Relaxed structures from a DFT study of cyclo[C(CH2CH3)(O)CHCHCHCH] adsorbed on Rh(111)

They can include metastable forms and reference structures, such as a clean host or a free molecule. Learned potentials proposed many of the starting structures, and made any amorphous part.

A slab (C7H9ORh64), relaxed in rev-vdW-DF2 with the first 32 atoms held:
81
Lattice="10.7803 0 0 -5.3901 9.336 0 0 0 25" pbc="T T F"
Rh 0 1.556 6
Rh 2.695 1.556 6
Rh 5.39 1.556 6
Rh 8.085 1.556 6
Rh -1.347 3.89 6
Rh 1.347 3.89 6
Rh 4.043 3.89 6
Rh 6.738 3.89 6
Rh -2.695 6.224 6
Rh 0 6.224 6
Rh 2.695 6.224 6
Rh 5.39 6.224 6
Rh -4.043 8.558 6
Rh -1.348 8.558 6
Rh 1.348 8.558 6
Rh 4.043 8.558 6
Rh 1.347 0.778 8.2
Rh 4.043 0.778 8.2
Rh 6.738 0.778 8.2
Rh 9.433 0.778 8.2
Rh 0 3.112 8.2
Rh 2.695 3.112 8.2
Rh 5.39 3.112 8.2
Rh 8.085 3.112 8.2
Rh -1.347 5.446 8.2
Rh 1.347 5.446 8.2
Rh 4.043 5.446 8.2
Rh 6.738 5.446 8.2
Rh -2.695 7.78 8.2
Rh 0 7.78 8.2
Rh 2.695 7.78 8.2
Rh 5.39 7.78 8.2
Rh 1.346 2.33 10.358
Rh 4.036 2.334 10.363
Rh 6.728 2.34 10.359
Rh 9.426 2.336 10.356
Rh -2.702 4.678 10.36
Rh -0.009 4.679 10.365
Rh 2.694 4.675 10.363
Rh 5.391 4.687 10.375
Rh -4.047 7.012 10.388
Rh -1.366 7.018 10.394
Rh 1.341 7.002 10.369
Rh 4.056 7.001 10.375
Rh -5.386 9.334 10.368
Rh -2.702 9.324 10.405
Rh -0.019 9.329 10.383
Rh 2.697 9.328 10.367
Rh -0.024 1.59 12.517
Rh 2.692 1.594 12.527
Rh 5.381 1.563 12.526
Rh 8.068 1.562 12.525
Rh -1.352 3.882 12.524
Rh 1.344 3.892 12.523
Rh 4.032 3.899 12.528
Rh 6.734 3.86 12.516
Rh 0.005 6.205 12.539
Rh 2.687 6.218 12.53
Rh 1.352 8.561 12.522
Rh 4.002 8.584 12.524
Rh -2.705 6.188 12.583
Rh 5.406 6.199 12.635
Rh -1.353 8.538 12.596
Rh -4.077 8.614 12.67
O -1.331 8.176 14.53
C -3.132 6.412 14.627
C 6.167 6.542 14.619
C 5.867 7.978 14.667
C -3.705 8.726 14.774
H 4.875 8.366 14.924
H 1.718 0.418 15.147
H -2.724 5.519 15.117
C -2.554 7.779 15.11
H 5.534 5.828 15.162
H -0.226 7.196 16.587
C -2.324 7.755 16.642
H -1.322 5.814 16.8
H -2.138 8.796 16.959
C -1.157 6.868 17.069
H -3.262 7.43 17.125
H -1.018 6.915 18.159

A slab (C7H9ORh64), relaxed in rev-vdW-DF2 with the first 32 atoms held:
81
Lattice="10.7803 0 0 -5.3901 9.336 0 0 0 25" pbc="T T F"
Rh 0 1.556 6
Rh 2.695 1.556 6
Rh 5.39 1.556 6
Rh 8.085 1.556 6
Rh -1.347 3.89 6
Rh 1.347 3.89 6
Rh 4.043 3.89 6
Rh 6.738 3.89 6
Rh -2.695 6.224 6
Rh 0 6.224 6
Rh 2.695 6.224 6
Rh 5.39 6.224 6
Rh -4.043 8.558 6
Rh -1.348 8.558 6
Rh 1.348 8.558 6
Rh 4.043 8.558 6
Rh 1.347 0.778 8.2
Rh 4.043 0.778 8.2
Rh 6.738 0.778 8.2
Rh 9.433 0.778 8.2
Rh 0 3.112 8.2
Rh 2.695 3.112 8.2
Rh 5.39 3.112 8.2
Rh 8.085 3.112 8.2
Rh -1.347 5.446 8.2
Rh 1.347 5.446 8.2
Rh 4.043 5.446 8.2
Rh 6.738 5.446 8.2
Rh -2.695 7.78 8.2
Rh 0 7.78 8.2
Rh 2.695 7.78 8.2
Rh 5.39 7.78 8.2
Rh -0.002 0.005 10.359
Rh 2.692 0.029 10.404
Rh 5.373 0.009 10.379
Rh 8.073 0.006 10.36
Rh 1.352 2.332 10.366
Rh 4.037 2.325 10.382
Rh 6.714 2.323 10.39
Rh 9.425 2.339 10.358
Rh 0.011 4.663 10.381
Rh 2.693 4.664 10.357
Rh 5.366 4.651 10.389
Rh 8.075 4.672 10.358
Rh -4.048 7.01 10.36
Rh -1.355 7.022 10.37
Rh 1.338 7.016 10.364
Rh 4.033 7.002 10.359
Rh -0.046 1.551 12.522
Rh 8.102 1.568 12.526
Rh -1.365 3.9 12.529
Rh 1.288 3.916 12.538
Rh 4.064 3.932 12.544
Rh 6.756 3.912 12.523
Rh -2.705 6.227 12.523
Rh -0.011 6.226 12.521
Rh 5.38 6.219 12.524
Rh 2.681 6.257 12.52
Rh -4.084 8.537 12.521
Rh 1.368 8.546 12.527
Rh 4.041 8.557 12.524
Rh -1.349 8.544 12.602
Rh 2.638 1.511 12.688
Rh 5.444 1.562 12.713
O 2.96 3.12 14.086
C -1.308 9.16 14.633
C 5.339 0.593 14.704
C 2.991 0.811 14.68
C 5.062 1.991 14.786
H 6.286 0.137 15.007
C 3.57 2.181 15.046
H 2.035 0.526 15.136
H 5.779 2.711 15.186
H -1.394 8.201 15.159
H 3.303 4.807 15.997
C 3.238 2.678 16.451
H 2.142 2.628 16.566
C 3.728 4.1 16.724
H 4.824 4.176 16.664
H 3.671 1.964 17.174
H 3.427 4.424 17.73

A slab (C7H9ORh64), relaxed in rev-vdW-DF2 with the first 32 atoms held:
81
Lattice="10.7803 0 0 -5.3901 9.336 0 0 0 25" pbc="T T F"
Rh 0 1.556 6
Rh 2.695 1.556 6
Rh 5.39 1.556 6
Rh 8.085 1.556 6
Rh -1.347 3.89 6
Rh 1.347 3.89 6
Rh 4.043 3.89 6
Rh 6.738 3.89 6
Rh -2.695 6.224 6
Rh 0 6.224 6
Rh 2.695 6.224 6
Rh 5.39 6.224 6
Rh -4.043 8.558 6
Rh -1.348 8.558 6
Rh 1.348 8.558 6
Rh 4.043 8.558 6
Rh 1.347 0.778 8.2
Rh 4.043 0.778 8.2
Rh 6.738 0.778 8.2
Rh 9.433 0.778 8.2
Rh 0 3.112 8.2
Rh 2.695 3.112 8.2
Rh 5.39 3.112 8.2
Rh 8.085 3.112 8.2
Rh -1.347 5.446 8.2
Rh 1.347 5.446 8.2
Rh 4.043 5.446 8.2
Rh 6.738 5.446 8.2
Rh -2.695 7.78 8.2
Rh 0 7.78 8.2
Rh 2.695 7.78 8.2
Rh 5.39 7.78 8.2
Rh 2.709 -0.001 10.374
Rh 5.386 0.01 10.388
Rh 8.066 0.016 10.396
Rh 10.774 0 10.369
Rh 1.349 2.326 10.368
Rh 4.047 2.332 10.368
Rh 6.73 2.322 10.405
Rh 9.413 2.327 10.383
Rh -0.01 4.673 10.359
Rh 2.688 4.67 10.356
Rh 5.389 4.664 10.358
Rh 8.078 4.668 10.363
Rh -4.043 7.009 10.362
Rh -1.346 7.02 10.374
Rh 1.341 7.013 10.361
Rh 4.033 7.013 10.365
Rh 0.004 1.559 12.522
Rh 2.655 1.583 12.523
Rh -1.357 3.897 12.526
Rh 1.33 3.896 12.525
Rh 4.018 3.925 12.516
Rh 6.735 3.928 12.527
Rh -2.706 6.233 12.528
Rh -0.004 6.194 12.516
Rh 2.69 6.216 12.524
Rh 5.386 6.226 12.523
Rh 4.048 8.539 12.539
Rh -4.051 8.552 12.529
Rh 8.078 1.535 12.598
Rh -1.333 8.532 12.631
Rh 1.338 8.522 12.59
Rh 5.355 1.612 12.67
O 8.095 1.172 14.53
C 0.908 8.749 14.636
C -0.572 8.873 14.613
C 4.513 0.974 14.659
C 5.718 1.727 14.774
H 3.519 1.357 14.916
C 6.869 0.782 15.115
H 5.743 2.754 15.15
H 1.324 7.865 15.139
H -1.209 8.159 15.152
C 7.152 0.765 16.639
H 8.003 0.08 16.786
H 7.509 1.775 16.903
H 0.246 8.678 17.328
H 5.126 1.042 17.425
C 5.984 0.364 17.538
H 6.294 0.396 18.592

A slab (C7H9ORh64), relaxed in rev-vdW-DF2 with the first 32 atoms held:
81
Lattice="10.7803 0 0 -5.3901 9.336 0 0 0 25" pbc="T T F"
Rh 0 1.556 6
Rh 2.695 1.556 6
Rh 5.39 1.556 6
Rh 8.085 1.556 6
Rh -1.347 3.89 6
Rh 1.347 3.89 6
Rh 4.043 3.89 6
Rh 6.738 3.89 6
Rh -2.695 6.224 6
Rh 0 6.224 6
Rh 2.695 6.224 6
Rh 5.39 6.224 6
Rh -4.043 8.558 6
Rh -1.348 8.558 6
Rh 1.348 8.558 6
Rh 4.043 8.558 6
Rh 1.347 0.778 8.2
Rh 4.043 0.778 8.2
Rh 6.738 0.778 8.2
Rh 9.433 0.778 8.2
Rh 0 3.112 8.2
Rh 2.695 3.112 8.2
Rh 5.39 3.112 8.2
Rh 8.085 3.112 8.2
Rh -1.347 5.446 8.2
Rh 1.347 5.446 8.2
Rh 4.043 5.446 8.2
Rh 6.738 5.446 8.2
Rh -2.695 7.78 8.2
Rh 0 7.78 8.2
Rh 2.695 7.78 8.2
Rh 5.39 7.78 8.2
Rh 2.687 0.005 10.358
Rh 1.337 2.337 10.358
Rh 4.053 2.329 10.381
Rh 6.736 2.33 10.357
Rh 9.409 2.317 10.389
Rh -0.005 4.676 10.36
Rh 2.688 4.688 10.37
Rh 5.381 4.683 10.364
Rh 8.076 4.669 10.359
Rh -1.35 7.007 10.359
Rh 1.345 7.032 10.404
Rh 4.026 7.011 10.378
Rh 6.726 7.008 10.36
Rh 0.004 9.334 10.365
Rh 2.689 9.327 10.383
Rh 5.367 9.325 10.39
Rh 0.019 1.578 12.522
Rh 2.679 1.566 12.529
Rh 5.333 1.582 12.536
Rh 8.108 1.598 12.546
Rh -1.356 3.886 12.524
Rh 1.339 3.893 12.523
Rh 4.033 3.892 12.521
Rh 6.723 3.923 12.52
Rh -2.696 6.224 12.524
Rh -0.04 6.204 12.521
Rh 5.411 6.213 12.526
Rh -4.025 8.57 12.527
Rh -1.393 8.553 12.522
Rh 2.695 6.211 12.6
Rh 1.291 8.513 12.685
Rh 4.097 8.565 12.717
O 7.003 0.785 14.089
C 2.738 6.824 14.631
C 3.992 7.596 14.707
C 1.641 7.805 14.674
C 3.707 8.992 14.791
H 4.94 7.143 15.011
C 2.215 9.178 15.047
H 0.686 7.505 15.116
H 9.802 0.385 15.199
H 2.654 5.863 15.154
H 5.379 1.264 16.036
C 7.31 0.35 16.456
H 7.852 1.305 16.577
C 5.823 0.552 16.745
H -0.13 8.945 16.675
H 2.366 8.972 17.171
H 5.68 0.947 17.761

A slab (C7H9ORh64), relaxed in rev-vdW-DF2 with the first 32 atoms held:
81
Lattice="10.7803 0 0 -5.3901 9.336 0 0 0 25" pbc="T T F"
Rh 0 1.556 6
Rh 2.695 1.556 6
Rh 5.39 1.556 6
Rh 8.085 1.556 6
Rh -1.347 3.89 6
Rh 1.347 3.89 6
Rh 4.043 3.89 6
Rh 6.738 3.89 6
Rh -2.695 6.224 6
Rh 0 6.224 6
Rh 2.695 6.224 6
Rh 5.39 6.224 6
Rh -4.043 8.558 6
Rh -1.348 8.558 6
Rh 1.348 8.558 6
Rh 4.043 8.558 6
Rh 1.347 0.778 8.2
Rh 4.043 0.778 8.2
Rh 6.738 0.778 8.2
Rh 9.433 0.778 8.2
Rh 0 3.112 8.2
Rh 2.695 3.112 8.2
Rh 5.39 3.112 8.2
Rh 8.085 3.112 8.2
Rh -1.347 5.446 8.2
Rh 1.347 5.446 8.2
Rh 4.043 5.446 8.2
Rh 6.738 5.446 8.2
Rh -2.695 7.78 8.2
Rh 0 7.78 8.2
Rh 2.695 7.78 8.2
Rh 5.39 7.78 8.2
Rh 10.772 0.005 10.358
Rh 1.358 2.329 10.38
Rh 4.041 2.33 10.357
Rh 6.714 2.317 10.39
Rh 9.422 2.337 10.358
Rh -2.701 4.676 10.36
Rh -0.008 4.688 10.369
Rh 2.686 4.682 10.364
Rh 5.381 4.668 10.359
Rh -4.045 7.006 10.358
Rh -1.351 7.032 10.404
Rh 1.331 7.011 10.377
Rh 4.031 7.008 10.359
Rh -2.691 9.334 10.366
Rh -0.006 9.327 10.383
Rh 2.672 9.325 10.39
Rh -0.017 1.566 12.528
Rh 2.637 1.581 12.537
Rh 5.412 1.596 12.548
Rh 8.104 1.577 12.522
Rh -1.357 3.893 12.522
Rh 1.337 3.891 12.52
Rh 4.028 3.923 12.519
Rh 6.728 3.885 12.524
Rh -2.736 6.204 12.521
Rh 2.716 6.212 12.526
Rh 5.389 6.223 12.523
Rh -4.088 8.553 12.522
Rh 4.061 8.569 12.526
Rh -0.001 6.21 12.598
Rh -1.404 8.514 12.691
Rh 1.402 8.563 12.713
O 4.319 0.786 14.101
C 0.045 6.818 14.627
C 1.303 7.585 14.698
C -1.046 7.806 14.678
C 1.027 8.982 14.787
H 2.249 7.126 15
H -2.002 7.518 15.132
C -0.463 9.173 15.05
H 7.129 0.369 15.195
H -0.041 5.859 15.154
C 4.608 0.344 16.454
H 3.514 0.469 16.515
H 5.053 1.35 16.551
H -0.727 7.754 17.484
H 0.807 8.649 17.55
C -0.287 8.759 17.57
H -0.566 9.162 18.552
